Relaxed crystal structures

AlTaO4 (P2/c), relaxed in r2SCAN:
{"group": "P2/c", "cell": {"a": 4.524, "b": 5.456, "c": 4.882, "beta": 88.61}, "sites": [["Al", "2f", 0.5, 0.654, 0.25], ["Ta", "2e", 0, 0.1837, 0.25], ["O", "4g", 0.2335, 0.8812, 0.4123], ["O", "4g", 0.2769, 0.3895, 0.4274]]}

TaBO4 (I41/a), relaxed in r2SCAN:
{"group": "I4_1/a", "origin": 2, "cell": {"a": 4.391, "c": 10.118}, "sites": [["B", "4a", 0, 0.25, 0.125], ["Ta", "4b", 0, 0.25, 0.625], ["O", "16f", 0.1536, -0.0042, 0.1977]]}

YTaO4 (P2/c), relaxed in r2SCAN:
{"group": "P2/c", "cell": {"a": 5.115, "b": 5.459, "c": 5.305, "beta": 96.46}, "sites": [["Y", "2e", 0, 0.766, 0.25], ["Ta", "2f", 0.5, 0.3052, 0.25], ["O", "4g", 0.2683, 0.4367, 0.4925], ["O", "4g", 0.2512, 0.0841, 0.0994]]}

CaTa4O11 (P6322), relaxed in r2SCAN:
{"group": "P6_322", "cell": {"a": 6.222, "c": 12.287}, "sites": [["Ca", "2c", "1/3", "2/3", 0.25], ["Ta", "2d", "2/3", "1/3", 0.25], ["Ta", "6g", 0.3586, 0, 0], ["O", "12i", 0.4343, 0.0545, 0.1557], ["O", "6g", 0.7543, 0, 0], ["O", "4f", "1/3", "2/3", 0.034]]}

TaAsO4 (Pna21), relaxed in r2SCAN:
{"group": "Pna2_1", "cell": {"a": 5.469, "b": 4.913, "c": 11.853}, "sites": [["As", "4a", 0.0748, 0.9117, 0.992], ["Ta", "4a", 0.1138, 0.5149, 0.244], ["O", "4a", 0.9068, 0.79, 0.3074], ["O", "4a", 0.8545, 0.2774, 0.2094], ["O", "4a", 0.1394, 0.3255, 0.4137], ["O", "4a", 0.1529, 0.6646, 0.0946]]}
